Relaxed structures: CdAlSbSe

Films of CdAlSbSe with (11-20) faces were cut to different thicknesses. Each has the bulk's composition, and bare surfaces. Indices refer to the conventional cell of the ordered crystal (R3m). The in-plane lattice was held at the bulk's, and all atoms relaxed.

CdAlSbSe (R3m), relaxed in r2SCAN+D4:
{"group": "R3m", "cell": {"a": 4.333, "c": 21.17}, "sites": [["Al", "3a", 0, 0, 0.5048], ["Cd", "3a", 0, 0, 0], ["Sb", "3a", 0, 0, 0.1307], ["Se", "3a", 0, 0, 0.6193]]}

The (11-20) surface of CdAlSbSe (R3m), 6.5 Å film, relaxed in HSE06:
12
Lattice="7.5138 0.0061 0 -2.5262 7.1014 0 0 0 17.329" pbc="T T F"
Sb 3.515 2.664 6.212
Se -1.037 6.22 6.403
Cd 6.01 3.635 6.888
Al 3.522 0.165 6.97
Se 0.226 2.613 8.665
Al 2.587 3.294 8.665
Sb 2.6 6.012 8.665
Cd -2.299 7.03 8.665
Al 3.522 0.165 10.359
Cd 6.01 3.635 10.441
Se -1.037 6.22 10.926
Sb 3.515 2.664 11.117

The (11-20) surface of CdAlSbSe (R3m), 6.5 Å film, relaxed in PBEsol:
12
Lattice="7.457 0 0 -2.5129 7.0641 0 0 0 17.329" pbc="T T F"
Sb 3.476 2.659 6.202
Se -1.043 6.184 6.408
Al 3.506 0.171 7.003
Cd 5.931 3.628 6.951
Se 0.213 2.579 8.665
Al 2.578 3.247 8.665
Sb 2.611 5.96 8.665
Cd -2.251 6.979 8.665
Al 3.506 0.171 10.326
Cd 5.931 3.628 10.378
Se -1.043 6.184 10.921
Sb 3.476 2.659 11.127

The (11-20) surface of CdAlSbSe (R3m), 6.5 Å film, relaxed in r2SCAN:
12
Lattice="7.5133 0.0071 0 -2.5251 7.0984 0 0 0 17.329" pbc="T T F"
Sb 3.516 2.671 6.207
Se -1.032 6.214 6.403
Cd 5.998 3.634 6.913
Al 3.523 0.169 6.964
Se 0.234 2.603 8.665
Al 2.587 3.297 8.665
Sb 2.602 6.017 8.665
Cd -2.295 7.013 8.665
Al 3.523 0.169 10.365
Cd 5.998 3.634 10.416
Se -1.032 6.214 10.926
Sb 3.516 2.671 11.122

The (11-20) surface of CdAlSbSe (R3m), 6.5 Å film, relaxed in r2SCAN+D4:
12
Lattice="7.4868 0.0082 0 -2.5152 7.0706 0 0 0 17.329" pbc="T T F"
Sb 3.499 2.668 6.205
Se -1.031 6.189 6.399
Cd 5.98 3.616 6.913
Al 3.512 0.171 6.962
Se 0.233 2.59 8.665
Al 2.582 3.284 8.665
Sb 2.594 5.996 8.665
Cd -2.281 6.979 8.665
Al 3.512 0.171 10.367
Cd 5.98 3.616 10.416
Se -1.031 6.189 10.93
Sb 3.499 2.668 11.124

The (11-20) surface of CdAlSbSe (R3m), 10.8 Å film, relaxed in HSE06:
20
Lattice="7.5138 0.0061 0 -2.5262 7.1014 0 0 0 21.658" pbc="T T F"
Sb 3.491 2.686 6.176
Se -1.092 6.248 6.399
Al 3.438 0.218 7.023
Cd 5.936 3.683 6.968
Al 2.502 3.399 8.551
Cd -2.395 7.061 8.595
Se 0.184 2.645 8.675
Sb 2.514 6.076 8.673
Sb 3.68 2.58 10.829
Cd -1.191 3.494 10.829
Se -1.057 6.21 10.829
Al 1.246 7.011 10.829
Se 0.184 2.645 12.983
Sb 2.514 6.076 12.985
Al 2.502 3.399 13.107
Cd -2.395 7.061 13.063
Al 3.438 0.218 14.635
Cd 5.936 3.683 14.69
Se -1.092 6.248 15.259
Sb 3.491 2.686 15.482

The (11-20) surface of CdAlSbSe (R3m), 10.8 Å film, relaxed in PBEsol:
20
Lattice="7.457 0 0 -2.5129 7.0641 0 0 0 21.658" pbc="T T F"
Sb 3.457 2.681 6.17
Se -1.105 6.213 6.427
Al 3.412 0.23 7.068
Cd 5.853 3.678 7.051
Al 2.486 3.364 8.552
Cd -2.36 7.019 8.62
Se 0.167 2.618 8.695
Sb 2.517 6.033 8.682
Sb 3.657 2.562 10.829
Cd -1.182 3.474 10.829
Se -1.055 6.165 10.829
Al 1.251 6.965 10.829
Se 0.167 2.618 12.963
Sb 2.517 6.033 12.976
Cd -2.36 7.019 13.038
Al 2.486 3.364 13.106
Al 3.412 0.23 14.59
Cd 5.853 3.678 14.607
Se -1.105 6.213 15.231
Sb 3.457 2.681 15.488

The (11-20) surface of CdAlSbSe (R3m), 10.8 Å film, relaxed in r2SCAN:
20
Lattice="7.5133 0.0071 0 -2.5251 7.0984 0 0 0 21.658" pbc="T T F"
Sb 3.493 2.691 6.17
Se -1.091 6.243 6.404
Al 3.437 0.221 7.013
Cd 5.923 3.684 6.998
Al 2.503 3.399 8.549
Cd -2.394 7.05 8.602
Se 0.19 2.64 8.682
Sb 2.517 6.078 8.666
Sb 3.683 2.582 10.829
Cd -1.195 3.489 10.829
Se -1.049 6.205 10.829
Al 1.252 7.009 10.829
Se 0.19 2.64 12.976
Sb 2.517 6.078 12.992
Al 2.503 3.399 13.109
Cd -2.394 7.05 13.056
Al 3.437 0.221 14.645
Cd 5.923 3.684 14.66
Se -1.091 6.243 15.254
Sb 3.493 2.691 15.488

The (11-20) surface of CdAlSbSe (R3m), 10.8 Å film, relaxed in r2SCAN+D4:
20
Lattice="7.4868 0.0082 0 -2.5152 7.0706 0 0 0 21.658" pbc="T T F"
Sb 3.476 2.687 6.173
Se -1.09 6.217 6.409
Al 3.425 0.223 7.019
Cd 5.902 3.666 7.01
Al 2.496 3.387 8.553
Cd -2.381 7.019 8.61
Se 0.189 2.627 8.692
Sb 2.51 6.057 8.672
Sb 3.67 2.575 10.829
Cd -1.191 3.475 10.829
Se -1.044 6.179 10.829
Al 1.251 6.984 10.829
Se 0.189 2.627 12.966
Sb 2.51 6.057 12.986
Cd -2.381 7.019 13.048
Al 2.496 3.387 13.105
Al 3.425 0.223 14.639
Cd 5.902 3.666 14.648
Se -1.09 6.217 15.249
Sb 3.476 2.687 15.485

The (11-20) surface of CdAlSbSe (R3m), 15.2 Å film, relaxed in HSE06:
28
Lattice="7.5138 0.0061 0 -2.5262 7.1014 0 0 0 25.987" pbc="T T F"
Sb 3.473 2.701 6.153
Se -1.116 6.262 6.388
Al 3.41 0.238 7.016
Cd 5.913 3.696 6.971
Al 2.476 3.422 8.52
Cd -2.433 7.084 8.567
Se 0.161 2.666 8.684
Sb 2.481 6.096 8.675
Sb 3.671 2.591 10.781
Se -1.086 6.22 10.8
Al 1.209 7.029 10.835
Cd -1.212 3.513 10.859
Se 0.17 2.652 12.994
Al 2.461 3.467 12.994
Sb 2.451 6.127 12.994
Cd -2.434 7.047 12.994
Cd -1.212 3.513 15.128
Sb 3.671 2.591 15.206
Se -1.086 6.22 15.187
Al 1.209 7.029 15.152
Se 0.161 2.666 17.303
Sb 2.481 6.096 17.312
Cd -2.433 7.084 17.42
Al 2.476 3.422 17.467
Al 3.41 0.238 18.971
Cd 5.913 3.696 19.016
Se -1.116 6.262 19.599
Sb 3.473 2.701 19.834

The (11-20) surface of CdAlSbSe (R3m), 15.2 Å film, relaxed in PBEsol:
28
Lattice="7.457 0 0 -2.5129 7.0641 0 0 0 25.987" pbc="T T F"
Sb 3.44 2.696 6.155
Se -1.131 6.225 6.434
Al 3.382 0.252 7.073
Cd 5.83 3.687 7.069
Al 2.459 3.391 8.526
Cd -2.4 7.044 8.61
Se 0.145 2.64 8.723
Sb 2.481 6.055 8.697
Sb 3.648 2.575 10.785
Se -1.09 6.178 10.819
Al 1.207 6.986 10.842
Cd -1.204 3.496 10.875
Se 0.151 2.628 12.994
Al 2.443 3.443 12.994
Sb 2.447 6.092 12.994
Cd -2.409 7.012 12.994
Cd -1.204 3.496 15.112
Al 1.207 6.986 15.145
Sb 3.648 2.575 15.202
Se -1.09 6.178 15.168
Se 0.145 2.64 17.264
Sb 2.481 6.055 17.29
Cd -2.4 7.044 17.377
Al 2.459 3.391 17.461
Al 3.382 0.252 18.914
Cd 5.83 3.687 18.918
Se -1.131 6.225 19.553
Sb 3.44 2.696 19.832

The (11-20) surface of CdAlSbSe (R3m), 15.2 Å film, relaxed in r2SCAN:
28
Lattice="7.5133 0.0071 0 -2.5251 7.0984 0 0 0 25.987" pbc="T T F"
Sb 3.474 2.705 6.148
Se -1.116 6.256 6.396
Al 3.408 0.24 7.008
Cd 5.898 3.695 7.003
Al 2.474 3.422 8.518
Cd -2.432 7.075 8.579
Se 0.165 2.661 8.695
Sb 2.483 6.098 8.668
Sb 3.673 2.593 10.78
Se -1.08 6.217 10.805
Al 1.214 7.028 10.833
Cd -1.217 3.511 10.863
Se 0.174 2.651 12.994
Al 2.463 3.467 12.994
Sb 2.458 6.127 12.994
Cd -2.434 7.044 12.994
Cd -1.217 3.511 15.124
Sb 3.673 2.593 15.207
Se -1.08 6.217 15.182
Al 1.214 7.028 15.154
Se 0.165 2.661 17.292
Sb 2.483 6.098 17.319
Cd -2.432 7.075 17.408
Al 2.474 3.422 17.469
Al 3.408 0.24 18.979
Cd 5.898 3.695 18.984
Se -1.116 6.256 19.591
Sb 3.474 2.705 19.839

The (11-20) surface of CdAlSbSe (R3m), 15.2 Å film, relaxed in r2SCAN+D4:
28
Lattice="7.4868 0.0082 0 -2.5152 7.0706 0 0 0 25.987" pbc="T T F"
Sb 3.458 2.702 6.158
Se -1.116 6.23 6.411
Al 3.396 0.242 7.021
Cd 5.878 3.677 7.026
Al 2.468 3.41 8.529
Cd -2.419 7.044 8.595
Se 0.165 2.649 8.716
Sb 2.476 6.077 8.682
Sb 3.661 2.585 10.787
Se -1.075 6.192 10.814
Al 1.212 7.001 10.841
Cd -1.212 3.497 10.875
Se 0.174 2.638 12.994
Al 2.456 3.455 12.994
Sb 2.451 6.105 12.994
Cd -2.424 7.015 12.994
Cd -1.212 3.497 15.112
Al 1.212 7.001 15.146
Sb 3.661 2.585 15.2
Se -1.075 6.192 15.173
Se 0.165 2.649 17.271
Sb 2.476 6.077 17.305
Cd -2.419 7.044 17.392
Al 2.468 3.41 17.458
Al 3.396 0.242 18.966
Cd 5.878 3.677 18.961
Se -1.116 6.23 19.577
Sb 3.458 2.702 19.829

The (11-20) surface of CdAlSbSe (R3m), 19.5 Å film, relaxed in HSE06:
36
Lattice="7.5138 0.0061 0 -2.5262 7.1014 0 0 0 30.316" pbc="T T F"
Sb 3.46 2.71 6.137
Se -1.131 6.27 6.378
Al 3.395 0.248 7.007
Cd 5.898 3.705 6.965
Al 2.46 3.433 8.502
Cd -2.449 7.095 8.555
Se 0.146 2.676 8.679
Sb 2.464 6.106 8.668
Sb 3.659 2.601 10.76
Se -1.101 6.229 10.788
Al 1.194 7.039 10.83
Cd -1.223 3.521 10.86
Se 0.158 2.665 12.999
Al 2.448 3.482 12.965
Sb 2.43 6.14 12.994
Cd -2.458 7.063 12.968
Sb 3.675 2.593 15.158
Cd -1.218 3.522 15.158
Se -1.103 6.223 15.158
Al 1.186 7.038 15.158
Se 0.158 2.665 17.317
Sb 2.43 6.14 17.322
Cd -2.458 7.063 17.348
Al 2.448 3.482 17.351
Cd -1.223 3.521 19.456
Se -1.101 6.229 19.528
Al 1.194 7.039 19.486
Sb 3.659 2.601 19.556
Se 0.146 2.676 21.637
Sb 2.464 6.106 21.648
Al 2.46 3.433 21.814
Cd -2.449 7.095 21.761
Al 3.395 0.248 23.309
Cd 5.898 3.705 23.351
Se -1.131 6.27 23.938
Sb 3.46 2.71 24.179

The (11-20) surface of CdAlSbSe (R3m), 19.5 Å film, relaxed in PBEsol:
36
Lattice="7.457 0 0 -2.5129 7.0641 0 0 0 30.316" pbc="T T F"
Sb 3.428 2.706 6.148
Se -1.147 6.234 6.439
Al 3.366 0.264 7.076
Cd 5.814 3.695 7.076
Al 2.443 3.403 8.518
Cd -2.418 7.054 8.613
Se 0.13 2.651 8.732
Sb 2.463 6.066 8.702
Sb 3.637 2.586 10.771
Se -1.107 6.186 10.823
Al 1.19 6.996 10.85
Cd -1.214 3.503 10.892
Se 0.139 2.641 13.015
Al 2.429 3.458 12.972
Sb 2.423 6.105 13.007
Cd -2.435 7.026 12.984
Sb 3.654 2.577 15.158
Cd -1.208 3.505 15.158
Se -1.112 6.18 15.158
Al 1.176 6.997 15.158
Se 0.139 2.641 17.301
Al 2.429 3.458 17.344
Sb 2.423 6.105 17.309
Cd -2.435 7.026 17.332
Cd -1.214 3.503 19.424
Sb 3.637 2.586 19.545
Se -1.107 6.186 19.493
Al 1.19 6.996 19.466
Se 0.13 2.651 21.584
Sb 2.463 6.066 21.614
Cd -2.418 7.054 21.703
Al 2.443 3.403 21.798
Al 3.366 0.264 23.24
Cd 5.814 3.695 23.24
Se -1.147 6.234 23.877
Sb 3.428 2.706 24.168

The (11-20) surface of CdAlSbSe (R3m), 19.5 Å film, relaxed in r2SCAN:
36
Lattice="7.5133 0.0071 0 -2.5251 7.0984 0 0 0 30.316" pbc="T T F"
Sb 3.461 2.715 6.134
Se -1.132 6.264 6.389
Al 3.392 0.251 6.999
Cd 5.883 3.703 7
Al 2.459 3.433 8.502
Cd -2.449 7.085 8.569
Se 0.151 2.671 8.694
Sb 2.466 6.109 8.661
Sb 3.663 2.602 10.761
Se -1.096 6.226 10.796
Al 1.198 7.037 10.829
Cd -1.226 3.518 10.869
Se 0.162 2.664 13.003
Al 2.45 3.481 12.966
Sb 2.435 6.139 12.994
Cd -2.459 7.059 12.971
Sb 3.68 2.594 15.158
Cd -1.22 3.52 15.158
Se -1.099 6.22 15.158
Al 1.188 7.036 15.158
Se 0.162 2.664 17.313
Sb 2.435 6.139 17.322
Cd -2.459 7.059 17.345
Al 2.45 3.481 17.35
Cd -1.226 3.518 19.447
Se -1.096 6.226 19.52
Al 1.198 7.037 19.487
Sb 3.663 2.602 19.555
Se 0.151 2.671 21.622
Sb 2.466 6.109 21.655
Cd -2.449 7.085 21.747
Al 2.459 3.433 21.814
Al 3.392 0.251 23.317
Cd 5.883 3.703 23.316
Se -1.132 6.264 23.927
Sb 3.461 2.715 24.182

The (11-20) surface of CdAlSbSe (R3m), 19.5 Å film, relaxed in r2SCAN+D4:
36
Lattice="7.4868 0.0082 0 -2.5152 7.0706 0 0 0 30.316" pbc="T T F"
Sb 3.444 2.711 6.151
Se -1.132 6.238 6.412
Al 3.38 0.253 7.02
Cd 5.862 3.685 7.032
Al 2.452 3.42 8.52
Cd -2.436 7.054 8.594
Se 0.15 2.659 8.722
Sb 2.458 6.087 8.683
Sb 3.65 2.594 10.774
Se -1.092 6.2 10.813
Al 1.196 7.011 10.844
Cd -1.222 3.504 10.89
Se 0.162 2.652 13.014
Al 2.443 3.468 12.973
Sb 2.429 6.116 13.002
Cd -2.449 7.03 12.98
Sb 3.668 2.585 15.158
Cd -1.216 3.507 15.158
Se -1.094 6.196 15.158
Al 1.187 7.01 15.158
Se 0.162 2.652 17.302
Al 2.443 3.468 17.343
Sb 2.429 6.116 17.314
Cd -2.449 7.03 17.336
Cd -1.222 3.504 19.426
Sb 3.65 2.594 19.542
Se -1.092 6.2 19.503
Al 1.196 7.011 19.472
Se 0.15 2.659 21.594
Sb 2.458 6.087 21.633
Cd -2.436 7.054 21.722
Al 2.452 3.42 21.796
Al 3.38 0.253 23.296
Cd 5.862 3.685 23.284
Se -1.132 6.238 23.904
Sb 3.444 2.711 24.165
